Relaxed structures from a DFT study of one Mg atom on free-standing monolayer 1H-NbS2 with one S vacancy in the upper face

They can include metastable forms and reference structures, such as a clean host or a free molecule. Learned potentials proposed many of the starting structures, and made any amorphous part.

A slab (MgNb16S31), relaxed in rev-vdW-DF2:
48
Lattice="13.3287 0 0 -6.6643 11.543 0 0 0 17" pbc="T T F"
S 3.388 0.003 6.255
S 9.946 0.012 6.334
S 1.688 2.943 6.265
S 5.018 2.903 6.317
S 11.627 2.925 6.333
S 6.66 5.746 6.318
S -0.002 5.757 6.325
S 4.96 8.61 6.265
S 8.356 8.608 6.255
S -1.672 8.661 6.321
S 1.678 8.667 6.325
S 6.671 0.011 6.376
S 8.307 2.9 6.393
S 3.333 5.771 6.359
S 9.991 5.761 6.376
S -6.655 11.538 6.833
Nb 1.881 1.087 7.812
Nb 6.665 9.37 7.811
Nb 4.975 1.016 7.9
Nb 8.32 0.978 7.927
Nb 11.492 1.062 7.852
Nb 3.354 3.822 7.893
Nb 9.978 3.849 7.927
Nb 0.024 3.851 7.889
Nb 6.621 3.873 7.915
Nb -1.637 6.743 7.897
Nb 1.644 6.747 7.894
Nb 5.032 6.728 7.893
Nb 8.273 6.727 7.9
Nb -3.348 9.629 7.858
Nb 0.007 9.589 7.897
Nb 3.342 9.597 7.889
S 3.329 5.774 9.435
S -1.587 2.899 9.528
S 1.66 2.872 9.46
S 4.981 2.898 9.491
S 8.244 2.936 9.541
S -3.335 5.79 9.455
S 0.011 5.764 9.468
S 6.646 5.78 9.491
S -5.005 8.686 9.452
S -1.694 8.674 9.453
S 1.678 8.652 9.468
S 5.008 8.67 9.46
S -3.36 11.535 9.451
S -0.017 11.537 9.455
S 3.361 11.468 9.527
Mg 9.968 1.94 10.745

A slab (MgNb16S31), relaxed in rev-vdW-DF2:
48
Lattice="13.3287 0 0 -6.6643 11.543 0 0 0 17" pbc="T T F"
S 3.385 0.015 6.219
S 9.943 0.018 6.226
S 1.709 2.924 6.247
S 11.616 2.922 6.247
S 4.974 8.602 6.21
S 8.356 8.602 6.207
S 6.662 0.022 6.318
S 5.023 2.897 6.28
S 8.305 2.897 6.286
S 6.663 5.746 6.276
S 0.002 5.781 6.313
S 3.362 5.761 6.31
S 9.968 5.76 6.31
S -1.671 8.677 6.257
S 1.675 8.678 6.256
S 6.656 11.518 6.764
Nb 1.858 1.03 7.772
Nb 11.47 1.041 7.783
Nb -0.005 3.826 7.776
Nb -1.703 6.769 7.823
Nb 1.707 6.771 7.823
Nb 6.671 9.361 7.769
Nb -3.364 9.619 7.808
Nb 0.005 9.604 7.833
Nb 3.364 9.623 7.809
Nb 4.98 1.013 7.864
Nb 8.347 1.011 7.867
Nb 3.372 3.829 7.858
Nb 9.955 3.833 7.861
Nb 6.66 3.86 7.867
Nb 5.052 6.737 7.858
Nb 8.273 6.732 7.855
S 1.673 2.853 9.432
S 8.311 2.897 9.449
S 11.649 2.859 9.442
S 0.001 5.819 9.39
S 3.339 5.777 9.402
S 6.664 5.769 9.448
S 9.989 5.779 9.402
S -5.001 8.684 9.411
S -1.692 8.678 9.393
S 1.694 8.679 9.395
S 5.005 8.69 9.411
S -3.359 11.519 9.405
S -0.004 11.54 9.395
S 3.359 11.52 9.408
S 5.013 2.896 9.451
Mg 0.002 3.916 10.793

A slab (MgNb16S31), relaxed in rev-vdW-DF2:
48
Lattice="13.3287 0 0 -6.6643 11.543 0 0 0 17" pbc="T T F"
S -1.681 2.956 6.585
S 1.676 2.962 6.594
S 0.005 5.793 6.647
S -1.665 8.671 6.647
S 1.667 8.668 6.637
S 4.989 8.652 6.615
S 8.328 8.656 6.612
S -3.305 11.538 6.576
S 3.296 11.536 6.575
S 6.662 0.022 6.698
S 4.998 2.923 6.678
S 8.317 2.924 6.685
S 3.34 5.792 6.718
S 6.657 5.782 6.696
S 9.982 5.793 6.72
S 6.653 11.534 6.66
Nb 1.701 1.027 8.031
Nb 11.61 1.03 8.042
Nb 6.658 9.57 8.135
Nb 4.958 1 8.215
Nb 8.389 0.994 8.22
Nb 3.318 3.835 8.249
Nb 10.025 3.82 8.244
Nb -0.008 3.87 8.19
Nb -1.619 6.759 8.234
Nb 1.63 6.775 8.239
Nb -3.349 9.635 8.178
Nb 0.019 9.584 8.226
Nb 3.345 9.637 8.184
Nb 6.657 3.859 8.263
Nb 5.019 6.777 8.26
Nb 8.296 6.773 8.253
S 3.225 0.019 9.724
S 6.662 0.026 9.749
S 10.097 0.014 9.739
S -1.628 2.86 9.811
S 1.621 2.86 9.8
S 4.989 2.896 9.815
S 8.33 2.899 9.807
S -3.34 5.789 9.776
S 0.002 5.755 9.802
S 3.331 5.79 9.789
S 6.66 5.79 9.827
S -1.705 8.7 9.783
S 1.7 8.698 9.802
S -5.032 8.753 9.773
S 5.024 8.751 9.78
Mg 0.001 1.022 10.425

A slab (MgNb16S31), relaxed in rev-vdW-DF2:
48
Lattice="13.3287 0 0 -6.6643 11.543 0 0 0 17" pbc="T T F"
Mg 11.778 0.896 6.242
S 1.669 2.893 7.547
S -4.987 8.649 7.547
S 4.994 8.652 7.546
S -3.319 11.538 7.548
S 6.665 0.012 7.619
S -1.665 2.901 7.579
S 5.005 2.886 7.576
S 8.328 2.888 7.585
S 0.009 5.76 7.591
S 3.348 5.763 7.616
S 6.668 5.766 7.577
S 9.987 5.765 7.619
S -1.672 8.662 7.583
S 1.681 8.656 7.59
S 3.32 11.536 7.579
S -6.653 11.537 7.83
Nb 1.823 1.034 9.139
Nb 6.659 3.851 9.144
Nb 6.681 9.447 9.138
Nb -3.335 9.621 9.145
Nb 4.958 0.993 9.158
Nb 8.338 0.991 9.172
Nb 3.336 3.802 9.154
Nb 9.976 3.827 9.172
Nb 0.034 3.854 9.155
Nb -1.647 6.745 9.163
Nb 1.654 6.741 9.163
Nb 5.04 6.754 9.153
Nb 8.284 6.754 9.157
Nb 0.001 9.597 9.163
Nb 3.345 9.587 9.154
Nb 11.537 1.035 9.276
S 6.653 0.008 10.702
S 1.647 2.862 10.74
S 5.008 2.892 10.723
S 8.313 2.896 10.73
S 0.001 5.755 10.726
S 3.347 5.764 10.688
S 6.664 5.761 10.723
S 9.984 5.778 10.701
S -5.003 8.68 10.741
S -1.685 8.669 10.728
S 1.681 8.665 10.726
S 5.01 8.687 10.74
S -3.354 11.537 10.741
S -1.65 2.906 10.758
S 3.323 11.52 10.758

A slab (MgNb16S31), relaxed in rev-vdW-DF2:
48
Lattice="13.3287 0 0 -6.6643 11.543 0 0 0 17" pbc="T T F"
Mg 0 1.808 6.282
S 1.718 2.915 7.487
S 11.606 2.915 7.482
S 0.001 5.78 7.539
S 6.659 5.777 7.546
S -4.987 8.645 7.517
S 4.983 8.645 7.517
S -3.321 11.54 7.524
S 3.317 11.54 7.521
S 6.659 0.006 7.582
S 5.017 2.891 7.553
S 8.3 2.893 7.56
S 3.355 5.779 7.582
S 9.968 5.781 7.584
S -1.682 8.664 7.558
S 1.679 8.662 7.551
S 6.662 11.514 7.795
Nb 1.834 1.01 9.135
Nb 4.965 0.988 9.125
Nb 8.364 0.981 9.123
Nb 11.49 1.013 9.132
Nb 3.353 3.836 9.125
Nb 9.979 3.833 9.123
Nb -0.007 3.878 9.092
Nb 6.654 3.88 9.123
Nb -1.652 6.732 9.124
Nb 1.659 6.743 9.126
Nb 5.047 6.758 9.134
Nb 8.269 6.757 9.133
Nb 6.664 9.447 9.097
Nb -3.348 9.618 9.119
Nb 0.006 9.594 9.124
Nb 3.345 9.62 9.116
S 6.659 0.009 10.661
S -1.645 2.871 10.672
S 1.639 2.873 10.67
S 5.004 2.895 10.694
S 8.317 2.896 10.684
S 0 5.747 10.678
S 3.342 5.774 10.669
S 6.659 5.769 10.712
S 9.979 5.776 10.664
S -5.008 8.689 10.709
S -1.682 8.667 10.688
S 1.682 8.669 10.693
S 5.005 8.692 10.708
S -3.34 11.541 10.718
S 3.338 11.541 10.717

A slab (MgNb16S31), relaxed in rev-vdW-DF2:
48
Lattice="13.3287 0 0 -6.6643 11.543 0 0 0 17" pbc="T T F"
S -3.364 10.519 6.035
S 2.628 2.673 6.474
Nb 3.985 0.794 7.181
S 8.045 8.489 7.228
S -1.51 8.44 7.316
S 3.23 5.876 7.382
S 4.828 8.637 7.386
Mg 0.583 2.276 7.461
S 6.621 5.751 7.519
S 1.612 8.672 7.466
S 6.423 0.086 7.649
S 9.892 0.083 7.554
S 5.277 2.88 7.635
S 8.315 2.921 7.627
S 9.938 5.702 7.564
S -0.048 5.572 7.709
S 11.613 2.932 7.753
Nb -3.39 9.438 8.402
S 0.144 0.156 8.516
Nb 3.448 3.967 8.761
Nb 6.488 9.429 8.899
Nb 8.273 6.734 9.04
Nb 4.918 6.756 9.03
Nb -0.04 9.578 9.038
Nb -1.765 6.744 9.095
Nb 1.579 6.804 9.068
Nb 3.243 9.637 9.067
Nb 8.27 1.014 9.19
Nb 11.341 0.97 9.239
Nb 6.699 3.984 9.225
S 3.209 0.178 9.338
Nb 9.856 3.888 9.253
Nb 5.339 1.237 9.67
Nb -0.386 4.072 9.676
S 1.575 2.864 9.849
S -4.991 8.891 10.328
S -1.925 8.835 10.393
S 3.221 5.749 10.51
S 1.599 8.665 10.644
S 4.941 8.679 10.6
S 6.604 5.947 10.683
S 9.879 5.894 10.707
S 8.221 2.898 10.828
S 4.817 3.196 10.804
S 3.2 11.48 10.775
S -0.117 6.054 10.877
S 0.038 11.351 10.877
S 11.421 2.8 10.965

A slab (MgNb16S31), relaxed in rev-vdW-DF2:
48
Lattice="13.3287 0 0 -6.6643 11.543 0 0 0 17" pbc="T T F"
Mg 0.003 3.913 6.223
S 1.716 2.904 7.565
S 5.025 2.896 7.602
S 8.305 2.895 7.603
S 11.615 2.905 7.56
S 0.004 5.815 7.632
S 3.356 5.764 7.646
S 6.666 5.753 7.599
S 9.981 5.765 7.639
S -4.972 8.615 7.569
S 4.982 8.613 7.569
S -1.675 8.657 7.63
S 1.683 8.657 7.631
S -3.281 11.535 7.574
S 3.287 11.535 7.571
S 6.664 0.002 7.651
S 0 0.005 8.167
Nb 6.672 9.374 9.136
Nb 1.9 1.03 9.166
Nb 4.987 1.008 9.192
Nb 8.346 1.006 9.189
Nb 11.435 1.036 9.164
Nb -0.002 3.825 9.227
Nb 3.379 3.82 9.195
Nb 9.953 3.823 9.188
Nb 6.663 3.862 9.188
Nb 5.057 6.732 9.192
Nb 8.276 6.727 9.187
Nb -1.7 6.752 9.21
Nb 1.708 6.753 9.214
Nb -3.353 9.619 9.177
Nb 0.004 9.607 9.202
Nb 3.362 9.622 9.173
S 6.666 0.01 10.736
S 0.003 5.767 10.721
S 3.361 5.762 10.739
S 9.975 5.762 10.736
S 1.666 2.869 10.753
S 5.02 2.891 10.776
S 8.316 2.89 10.769
S 11.661 2.871 10.753
S 6.668 5.757 10.777
S -4.994 8.665 10.761
S -1.677 8.669 10.761
S 1.689 8.673 10.759
S 5.004 8.673 10.761
S -3.324 11.524 10.777
S 3.331 11.525 10.773

A slab (MgNb16S31), relaxed in rev-vdW-DF2:
48
Lattice="13.3287 0 0 -6.6643 11.543 0 0 0 17" pbc="T T F"
S 6.658 0.017 6.336
S -1.657 2.885 6.284
S 1.645 2.866 6.292
S 5.004 2.895 6.289
S 8.32 2.895 6.316
S 0.003 5.755 6.307
S 3.341 5.766 6.331
S 6.663 5.765 6.306
S 9.99 5.774 6.339
S -4.995 8.668 6.282
S -1.678 8.67 6.311
S 1.693 8.673 6.322
S 5 8.69 6.33
S -3.359 11.54 6.29
S 3.36 11.535 6.329
Nb 4.953 1.006 7.867
Nb 8.34 0.989 7.879
Nb 1.824 1.054 7.905
Nb 11.536 1.088 7.869
Nb 0.012 3.839 7.884
Nb 3.341 3.797 7.866
Nb 6.638 3.845 7.878
Nb 9.999 3.813 7.877
Nb -1.636 6.744 7.874
Nb 1.659 6.737 7.873
Nb 5.025 6.724 7.876
Nb 8.295 6.751 7.875
Nb 6.71 9.452 7.865
Nb -3.334 9.638 7.88
Nb 0.012 9.611 7.875
Nb 3.309 9.613 7.909
S 0.029 0.019 9.203
S 6.647 0.023 9.416
S 8.314 2.912 9.442
S -3.334 5.777 9.417
S 0.007 5.761 9.448
S 3.342 5.753 9.418
S 6.675 5.756 9.449
S -1.675 8.671 9.442
S 3.355 0 9.484
S 9.947 0.039 9.521
S -1.666 2.905 9.478
S 1.675 2.91 9.484
S 4.997 2.891 9.454
S 5.005 8.601 9.514
S -4.984 8.652 9.475
S 1.665 8.656 9.46
Mg 5.103 10.642 10.717

A slab (MgNb16S31), relaxed in rev-vdW-DF2:
48
Lattice="13.3287 0 0 -6.6643 11.543 0 0 0 17" pbc="T T F"
S 8.047 2.729 6.354
S -3.256 6.09 6.379
S -5.002 8.702 6.637
S 3.299 0.014 6.712
S 4.936 2.885 6.747
S 6.62 5.759 6.704
S -1.622 8.682 6.7
S -0.099 11.449 6.67
S 3.38 5.786 6.845
S 1.71 8.631 6.827
S 4.982 8.69 6.821
S 1.65 2.894 6.888
S -1.598 2.999 6.891
S 0.083 5.668 6.879
S 10.061 0.095 6.978
Nb 9.648 4.041 7.421
Nb 8.117 0.822 8.218
Nb 6.687 3.78 8.233
Nb 8.33 6.73 8.168
Nb -1.64 6.763 8.222
S 12.918 0.215 8.271
Nb 4.992 0.962 8.299
Nb 6.778 9.441 8.278
Nb -3.326 9.619 8.272
Nb -0.02 9.568 8.335
Nb 1.866 0.981 8.367
Nb 3.396 3.868 8.395
Nb 1.732 6.716 8.423
Nb 5.073 6.737 8.385
Nb 3.291 9.594 8.417
Nb 0.075 3.776 8.597
Nb 10.909 1.808 8.803
S 8.732 2.874 9.475
S 10.033 5.57 9.508
S 6.796 5.704 9.814
S 5.112 2.86 9.884
S -4.939 8.584 9.853
S -1.69 8.593 9.858
S -3.302 11.478 9.923
S -0.059 11.531 9.884
S 1.83 2.817 10.013
S -0.044 5.768 9.954
S 3.429 5.781 9.965
S 1.637 8.637 9.958
S 5.067 8.783 10.012
S 3.08 11.462 10.102
S -1.157 2.45 10.646
Mg 5.445 11.314 10.627
